Relaxed structures from a DFT study of Zn substituting for Mo at the (112)[1-10] symmetric tilt grain boundary in C11b MoSi2

They can include metastable forms and reference structures, such as a clean host or a free molecule. Learned potentials proposed many of the starting structures, and made any amorphous part.

A periodic cell (Mo26Si54Zn), relaxed in r2SCAN:
81
Lattice="9.6053 0 0 0 9.6053 0 4.8027 4.8027 11.7272" pbc="T T T"
Zn 0 0.006 0.001
Mo 3.216 0.003 0
Mo 6.388 0.003 0.001
Mo 0 3.219 0.001
Mo 3.21 3.213 0.001
Mo 6.394 3.214 0.001
Mo 0 6.391 0
Mo 3.211 6.397 0.001
Mo 6.395 6.398 0.001
Si 4.802 1.617 1.302
Si 1.65 1.652 1.296
Si 7.955 1.653 1.296
Si 1.614 4.806 1.301
Si 4.802 4.806 1.291
Si 7.991 4.806 1.302
Si 1.648 7.959 1.295
Si 4.803 7.994 1.301
Si 7.957 7.96 1.295
Si 3.208 3.212 2.633
Si 6.395 3.212 2.632
Si 9.605 3.21 2.618
Si 3.208 6.399 2.632
Si 6.396 6.399 2.632
Si 9.605 6.4 2.618
Si 3.207 9.608 2.618
Si 6.397 9.608 2.618
Si 9.605 9.607 2.661
Mo 1.6 1.603 3.897
Mo 4.802 1.605 3.915
Mo 8.005 1.603 3.897
Mo 4.802 4.805 3.916
Mo 8.002 4.805 3.915
Mo 11.207 4.805 3.915
Mo 1.6 8.007 3.897
Mo 4.802 8.005 3.915
Mo 8.004 8.007 3.897
Si 3.198 3.201 5.203
Si 6.406 3.201 5.203
Si 9.605 3.206 5.197
Si 3.198 6.409 5.203
Si 6.406 6.409 5.203
Si 9.605 6.404 5.197
Si 3.204 9.608 5.197
Si 6.401 9.608 5.197
Si 9.605 9.608 5.201
Si 4.802 4.805 6.527
Si 8.006 4.805 6.531
Si 11.203 4.805 6.531
Si 4.802 8.009 6.531
Si 8.001 8.004 6.525
Si 11.209 8.004 6.525
Si 4.802 11.207 6.531
Si 8.001 11.212 6.525
Si 11.209 11.212 6.525
Mo 9.605 3.203 7.813
Mo 6.403 6.406 7.832
Mo 9.605 6.407 7.813
Mo 12.807 6.406 7.832
Mo 3.2 9.608 7.813
Mo 6.404 9.608 7.813
Mo 9.605 9.608 7.812
Mo 6.403 12.81 7.832
Mo 12.807 12.81 7.831
Si 4.802 4.804 9.067
Si 8.01 4.805 9.11
Si 11.2 4.805 9.11
Si 4.802 8.013 9.11
Si 8.011 8.014 9.096
Si 11.198 8.015 9.096
Si 4.802 11.203 9.11
Si 8.011 11.202 9.096
Si 11.199 11.202 9.096
Si 9.605 6.419 10.427
Si 6.452 6.455 10.432
Si 12.758 6.455 10.432
Si 6.417 9.608 10.427
Si 9.605 9.608 10.437
Si 12.794 9.609 10.427
Si 6.451 12.762 10.433
Si 9.605 12.797 10.427
Si 12.76 12.763 10.433

A periodic cell (Mo55Si112Zn), relaxed in r2SCAN with the first 20 atoms held:
168
Lattice="9.056 0 0 4.528 9.0347 0 0 0 28.2001" pbc="T T T"
Mo 1.132 0.516 0
Mo 5.66 0.516 0
Mo 5.66 5.033 0
Mo 10.188 5.033 0
Si 3.396 4.014 1.13
Si 7.924 4.014 1.13
Si 7.924 8.532 1.13
Si 12.452 8.532 1.13
Si 5.66 2.734 1.343
Si 10.188 2.734 1.343
Si 5.66 7.251 1.343
Si 10.188 7.251 1.343
Si 5.66 2.734 26.857
Si 10.188 2.734 26.857
Si 5.66 7.251 26.857
Si 10.188 7.251 26.857
Si 3.396 4.014 27.07
Si 7.924 4.014 27.07
Si 7.924 8.532 27.07
Si 12.452 8.532 27.07
Mo 3.396 1.693 2.195
Mo 7.924 1.692 2.196
Mo 3.396 6.21 2.196
Mo 7.923 6.21 2.196
Si 1.131 0.557 2.74
Si 5.66 0.557 2.74
Si 5.66 5.075 2.74
Si 10.188 5.075 2.74
Si 7.923 8.473 3.55
Si 3.395 3.956 3.55
Si 7.923 3.955 3.55
Si 12.451 8.473 3.55
Mo 5.659 2.819 4.081
Mo 10.187 2.819 4.082
Mo 5.659 7.337 4.082
Mo 10.187 7.337 4.082
Si 3.395 1.699 4.733
Si 7.923 1.7 4.735
Si 3.395 6.218 4.735
Si 7.923 6.217 4.735
Si 5.659 0.55 5.402
Si 1.131 0.55 5.402
Si 5.659 5.068 5.4
Si 10.187 5.067 5.402
Mo 3.395 3.951 6.076
Mo 7.923 3.952 6.076
Mo 7.923 8.469 6.075
Mo 12.45 8.47 6.077
Si 5.659 2.829 6.689
Si 10.186 2.83 6.692
Si 5.659 7.349 6.691
Si 10.187 7.348 6.692
Si 3.394 1.68 7.378
Si 7.923 1.684 7.387
Si 3.394 6.202 7.38
Si 7.923 6.201 7.382
Mo 1.13 0.56 7.996
Mo 5.659 0.56 7.997
Mo 5.658 5.081 7.991
Mo 10.187 5.08 7.996
Si 3.396 3.964 8.675
Si 7.924 3.967 8.676
Si 7.922 8.482 8.676
Si 12.45 8.482 8.68
Si 5.659 2.812 9.325
Si 10.187 2.813 9.339
Si 5.659 7.331 9.339
Si 10.184 7.33 9.341
Mo 3.392 1.688 9.989
Mo 7.926 1.69 9.991
Mo 3.394 6.206 9.989
Mo 7.922 6.218 9.985
Si 5.659 0.549 10.537
Si 1.125 0.553 10.539
Si 5.676 5.073 10.535
Si 10.184 5.071 10.539
Si 3.412 3.952 11.308
Si 7.916 3.964 11.34
Si 7.915 8.464 11.342
Si 12.442 8.468 11.359
Mo 5.685 2.8 11.829
Mo 10.173 2.819 11.865
Mo 5.654 7.335 11.877
Mo 10.171 7.33 11.882
Si 3.417 1.754 12.672
Si 7.914 1.761 12.749
Si 3.383 6.294 12.698
Si 7.862 6.287 12.745
Si 1.136 0.506 12.97
Si 5.648 0.507 12.969
Si 5.617 4.997 12.983
Si 10.033 5.041 12.973
Zn 2.904 3.782 14.1
Mo 7.875 3.958 14.1
Mo 7.91 8.51 14.1
Mo 12.438 8.488 14.1
Si 1.136 0.507 15.23
Si 5.648 0.508 15.231
Si 5.617 4.997 15.217
Si 10.033 5.041 15.227
Si 3.417 1.754 15.528
Si 7.914 1.761 15.45
Si 3.384 6.294 15.502
Si 7.862 6.287 15.455
Mo 10.173 2.819 16.335
Mo 5.654 7.335 16.323
Mo 10.171 7.33 16.318
Mo 5.685 2.8 16.371
Si 12.442 8.468 16.841
Si 3.412 3.952 16.892
Si 7.916 3.964 16.86
Si 7.915 8.464 16.858
Si 5.659 0.549 17.663
Si 1.125 0.553 17.661
Si 5.676 5.073 17.665
Si 10.184 5.071 17.661
Mo 3.392 1.688 18.212
Mo 7.926 1.689 18.209
Mo 3.394 6.205 18.211
Mo 7.922 6.218 18.215
Si 5.659 2.812 18.875
Si 10.187 2.813 18.861
Si 5.659 7.331 18.862
Si 10.184 7.33 18.859
Si 3.396 3.964 19.526
Si 7.924 3.967 19.524
Si 7.922 8.482 19.524
Si 12.45 8.482 19.52
Mo 1.13 0.56 20.204
Mo 5.659 0.56 20.203
Mo 5.658 5.081 20.209
Mo 10.187 5.08 20.205
Si 3.394 1.68 20.822
Si 7.923 1.684 20.813
Si 3.394 6.202 20.82
Si 7.923 6.201 20.818
Si 5.659 2.829 21.511
Si 10.186 2.83 21.508
Si 5.659 7.349 21.509
Si 10.187 7.348 21.508
Mo 3.395 3.951 22.124
Mo 7.923 3.952 22.124
Mo 7.923 8.469 22.125
Mo 12.45 8.47 22.123
Si 5.659 0.55 22.798
Si 1.131 0.55 22.798
Si 5.659 5.068 22.8
Si 10.187 5.067 22.799
Si 3.395 1.699 23.467
Si 7.923 1.7 23.465
Si 3.395 6.217 23.465
Si 7.923 6.217 23.465
Mo 5.659 2.82 24.119
Mo 10.187 2.819 24.118
Mo 5.659 7.337 24.119
Mo 10.187 7.337 24.118
Si 3.395 3.956 24.65
Si 7.923 3.955 24.65
Si 12.451 8.473 24.65
Si 7.923 8.473 24.65
Si 1.131 0.557 25.46
Si 5.66 0.557 25.46
Si 5.659 5.075 25.46
Si 10.188 5.075 25.46
Mo 3.395 1.693 26.005
Mo 7.924 1.692 26.004
Mo 3.396 6.21 26.004
Mo 7.923 6.21 26.004

A periodic cell (Mo55Si112Zn), relaxed in r2SCAN with the first 20 atoms held:
168
Lattice="9.056 0 0 4.528 9.0347 0 0 0 28.2001" pbc="T T T"
Mo 1.132 0.516 0
Mo 5.66 0.516 0
Mo 5.66 5.033 0
Mo 10.188 5.033 0
Si 3.396 4.014 1.13
Si 7.924 4.014 1.13
Si 7.924 8.532 1.13
Si 12.452 8.532 1.13
Si 5.66 2.734 1.343
Si 10.188 2.734 1.343
Si 5.66 7.251 1.343
Si 10.188 7.251 1.343
Si 5.66 2.734 26.857
Si 10.188 2.734 26.857
Si 5.66 7.251 26.857
Si 10.188 7.251 26.857
Si 3.396 4.014 27.07
Si 7.924 4.014 27.07
Si 7.924 8.532 27.07
Si 12.452 8.532 27.07
Mo 3.396 1.694 2.205
Mo 7.924 1.694 2.205
Mo 3.396 6.21 2.204
Mo 7.924 6.21 2.204
Si 1.132 0.56 2.744
Si 5.66 0.56 2.744
Si 5.66 5.078 2.743
Si 10.188 5.079 2.745
Si 3.395 3.96 3.556
Si 7.924 3.96 3.556
Si 7.923 8.476 3.556
Si 12.452 8.476 3.556
Mo 5.66 2.825 4.096
Mo 10.188 2.825 4.098
Mo 5.66 7.343 4.095
Mo 10.188 7.343 4.095
Si 3.396 1.706 4.741
Si 7.924 1.706 4.741
Si 3.394 6.225 4.742
Si 7.926 6.225 4.742
Si 1.132 0.556 5.412
Si 5.66 0.557 5.412
Si 5.66 5.075 5.407
Si 10.188 5.072 5.41
Mo 3.394 3.963 6.091
Mo 7.925 3.963 6.091
Mo 7.931 8.479 6.095
Mo 12.445 8.478 6.095
Si 5.66 2.846 6.702
Si 10.188 2.842 6.716
Si 5.66 7.362 6.7
Si 10.188 7.358 6.704
Si 3.39 1.693 7.389
Si 7.929 1.693 7.389
Si 3.4 6.21 7.391
Si 7.919 6.21 7.391
Mo 1.132 0.571 8.012
Mo 5.66 0.584 8.037
Mo 5.66 5.098 8.01
Mo 10.188 5.08 8.04
Si 3.399 3.973 8.683
Si 7.92 3.973 8.683
Si 7.917 8.49 8.686
Si 12.459 8.49 8.686
Si 5.66 2.84 9.357
Si 10.188 2.798 9.384
Si 10.188 7.349 9.362
Si 5.659 7.358 9.358
Mo 3.384 1.716 10.019
Mo 7.936 1.716 10.019
Mo 3.388 6.214 10.01
Mo 7.931 6.214 10.01
Si 5.66 5.079 10.541
Si 10.187 5.117 10.534
Si 1.131 0.622 10.567
Si 5.66 0.577 10.559
Si 3.382 3.945 11.352
Si 7.937 3.945 11.352
Si 7.918 8.486 11.352
Si 12.457 8.487 11.353
Mo 5.66 2.837 11.887
Mo 5.66 7.332 11.871
Mo 10.187 7.362 11.897
Si 3.45 1.77 12.721
Si 7.868 1.77 12.721
Si 3.393 6.306 12.761
Si 7.926 6.306 12.761
Si 10.188 5.019 12.869
Si 1.132 0.395 12.987
Si 5.659 0.508 12.983
Si 5.659 5.04 12.962
Zn 10.187 2.692 13.541
Mo 3.43 4.013 14.091
Mo 7.887 4.012 14.092
Mo 7.939 8.525 14.098
Mo 12.435 8.525 14.097
Si 1.13 0.504 15.235
Si 5.659 0.498 15.244
Si 5.659 5.021 15.229
Si 10.187 5.045 15.172
Si 3.397 6.306 15.434
Si 7.921 6.306 15.434
Si 3.428 1.772 15.466
Si 7.89 1.772 15.466
Mo 5.659 2.82 16.309
Mo 10.187 2.825 16.258
Mo 5.659 7.341 16.306
Mo 10.187 7.341 16.299
Si 3.4 3.959 16.85
Si 7.921 8.47 16.848
Si 12.452 8.47 16.848
Si 7.917 3.959 16.85
Si 10.187 5.079 17.635
Si 1.131 0.56 17.657
Si 5.659 0.556 17.661
Si 5.659 5.083 17.654
Mo 3.389 1.7 18.186
Mo 7.928 1.7 18.186
Mo 3.391 6.212 18.183
Mo 7.927 6.212 18.183
Si 5.659 2.816 18.849
Si 5.659 7.332 18.844
Si 10.187 7.33 18.841
Si 10.187 2.812 18.852
Si 3.395 3.966 19.511
Si 7.923 3.966 19.511
Si 7.923 8.482 19.513
Si 12.451 8.482 19.513
Mo 1.131 0.564 20.185
Mo 5.659 0.564 20.183
Mo 5.659 5.081 20.185
Mo 10.187 5.08 20.176
Si 3.395 1.683 20.805
Si 7.923 1.683 20.805
Si 3.395 6.2 20.802
Si 7.923 6.2 20.802
Si 5.659 2.833 21.499
Si 10.187 2.833 21.498
Si 5.659 7.349 21.498
Si 10.187 7.348 21.497
Mo 3.395 3.953 22.108
Mo 7.923 3.953 22.108
Mo 7.924 8.47 22.108
Mo 12.451 8.47 22.108
Si 1.131 0.549 22.789
Si 5.659 0.549 22.789
Si 5.659 5.067 22.789
Si 10.187 5.067 22.786
Si 3.396 1.7 23.457
Si 7.923 1.7 23.457
Si 3.395 6.218 23.456
Si 7.924 6.218 23.456
Mo 5.66 2.82 24.107
Mo 10.188 2.82 24.106
Mo 5.66 7.337 24.107
Mo 10.188 7.337 24.107
Si 3.396 3.955 24.643
Si 7.924 3.955 24.643
Si 7.924 8.472 24.643
Si 12.452 8.472 24.643
Si 1.132 0.558 25.454
Si 5.66 0.558 25.454
Si 5.66 5.075 25.454
Si 10.188 5.075 25.453
Mo 3.396 1.692 25.996
Mo 7.924 1.692 25.996
Mo 3.396 6.209 25.997
Mo 7.924 6.209 25.997

A slab (Mo55Si112Zn), relaxed in r2SCAN with the first 20 atoms held:
168
Lattice="9.056 0 0 4.528 9.0347 0 0 0 40.27" pbc="T T F"
Si 5.659 2.78 17.809
Si 10.187 2.78 17.809
Si 5.659 7.297 17.809
Si 10.187 7.297 17.809
Si 3.395 4.061 18.023
Si 7.923 4.061 18.023
Si 7.923 8.578 18.023
Si 12.451 8.578 18.023
Mo 1.131 0.563 19.155
Mo 5.659 0.563 19.155
Mo 5.659 5.081 19.155
Mo 10.187 5.081 19.155
Si 3.395 4.065 20.284
Si 7.923 4.065 20.284
Si 7.923 8.582 20.284
Si 12.451 8.582 20.284
Si 5.659 2.782 20.499
Si 10.187 2.782 20.499
Si 5.659 7.3 20.499
Si 10.187 7.3 20.499
Si 3.398 2.138 6.499
Si 7.926 2.138 6.499
Si 3.398 6.655 6.499
Si 7.926 6.655 6.499
Mo 5.662 2.808 7.292
Mo 10.19 2.808 7.292
Mo 5.662 7.326 7.292
Mo 10.19 7.326 7.292
Si 3.398 3.993 7.931
Si 7.926 3.993 7.931
Si 7.926 8.51 7.931
Si 12.454 8.51 7.931
Si 1.134 0.597 8.425
Si 5.662 0.597 8.425
Si 5.662 5.114 8.425
Si 10.19 5.114 8.425
Mo 3.398 1.731 9.191
Mo 7.926 1.731 9.191
Mo 3.398 6.249 9.191
Mo 7.926 6.249 9.191
Si 5.662 2.845 9.805
Si 10.19 2.845 9.805
Si 5.662 7.363 9.805
Si 10.19 7.363 9.805
Si 3.398 3.993 10.471
Si 7.926 3.993 10.471
Si 7.926 8.51 10.471
Si 12.454 8.51 10.471
Mo 1.134 0.601 11.131
Mo 5.662 0.601 11.131
Mo 5.662 5.118 11.131
Mo 10.19 5.118 11.131
Si 3.398 1.725 11.763
Si 7.926 1.725 11.763
Si 3.398 6.242 11.763
Si 7.926 6.242 11.763
Si 5.662 2.868 12.448
Si 10.189 2.868 12.448
Si 5.661 7.385 12.448
Si 10.19 7.385 12.448
Mo 3.397 3.997 13.074
Mo 7.925 3.997 13.074
Mo 7.925 8.514 13.074
Mo 12.453 8.514 13.074
Si 1.133 0.598 13.729
Si 5.661 0.598 13.729
Si 5.661 5.115 13.729
Si 10.189 5.115 13.729
Si 3.397 1.743 14.412
Si 7.925 1.743 14.412
Si 3.397 6.26 14.412
Si 7.925 6.26 14.412
Mo 5.661 2.866 15.065
Mo 10.189 2.866 15.065
Mo 5.661 7.384 15.065
Mo 10.189 7.384 15.065
Si 3.397 4.001 15.598
Si 7.925 4.001 15.598
Si 7.925 8.518 15.598
Si 12.453 8.518 15.598
Si 1.132 0.605 16.401
Si 5.66 0.605 16.401
Si 5.66 5.122 16.401
Si 10.188 5.122 16.401
Mo 3.396 1.738 16.956
Mo 7.924 1.738 16.956
Mo 3.396 6.256 16.956
Mo 7.924 6.256 16.956
Mo 3.395 1.74 21.356
Mo 7.923 1.74 21.357
Mo 3.395 6.258 21.356
Mo 7.923 6.258 21.357
Si 1.13 0.606 21.903
Si 5.659 0.606 21.903
Si 5.659 5.123 21.903
Si 10.186 5.123 21.903
Si 3.394 4.003 22.709
Si 7.922 4.001 22.71
Si 7.922 8.519 22.709
Si 12.45 8.519 22.711
Mo 5.658 2.867 23.248
Mo 10.186 2.867 23.248
Mo 5.659 7.384 23.247
Mo 10.185 7.384 23.247
Si 3.394 1.746 23.894
Si 7.922 1.746 23.898
Si 3.394 6.265 23.898
Si 7.922 6.263 23.897
Si 1.129 0.597 24.576
Si 5.659 0.597 24.576
Si 5.658 5.116 24.574
Si 10.185 5.116 24.574
Mo 3.394 4 25.239
Mo 7.922 3.998 25.244
Mo 7.922 8.515 25.24
Mo 12.45 8.516 25.241
Si 5.659 2.876 25.86
Si 10.184 2.876 25.86
Si 5.656 7.396 25.862
Si 10.187 7.396 25.862
Si 3.393 1.722 26.533
Si 3.394 6.249 26.547
Si 7.922 6.244 26.543
Si 7.921 1.727 26.551
Mo 1.123 0.608 27.181
Mo 5.664 0.608 27.181
Mo 5.658 5.127 27.18
Mo 10.185 5.127 27.18
Si 3.394 4.007 27.819
Si 7.922 4.003 27.838
Si 7.921 8.517 27.831
Si 12.45 8.526 27.844
Si 5.654 2.854 28.503
Si 10.189 2.854 28.503
Si 5.658 7.373 28.504
Si 10.185 7.373 28.504
Mo 3.393 1.722 29.114
Mo 7.921 6.245 29.14
Mo 7.921 1.748 29.172
Mo 3.393 6.255 29.154
Si 1.127 0.61 29.81
Si 5.659 0.61 29.81
Si 5.654 5.132 29.807
Si 10.188 5.131 29.807
Si 3.393 3.968 30.376
Si 7.922 3.981 30.479
Si 7.921 8.469 30.454
Si 12.45 8.52 30.482
Mo 5.599 2.869 31.092
Mo 10.243 2.869 31.091
Mo 5.645 7.376 31.085
Mo 10.198 7.376 31.085
Si 3.394 1.638 31.665
Si 3.393 6.319 31.843
Si 7.922 6.274 31.837
Si 7.921 1.754 31.851
Si 1.146 0.657 32.424
Si 5.64 0.655 32.423
Si 5.739 5.149 32.377
Si 10.104 5.148 32.376
Zn 3.394 4.014 32.994
Mo 7.921 3.965 32.972
Mo 7.921 8.463 32.972
Mo 12.449 8.518 32.986
Si 5.63 3.225 33.786
Si 10.214 3.221 33.784
Si 10.193 7.75 33.761
Si 5.649 7.75 33.761
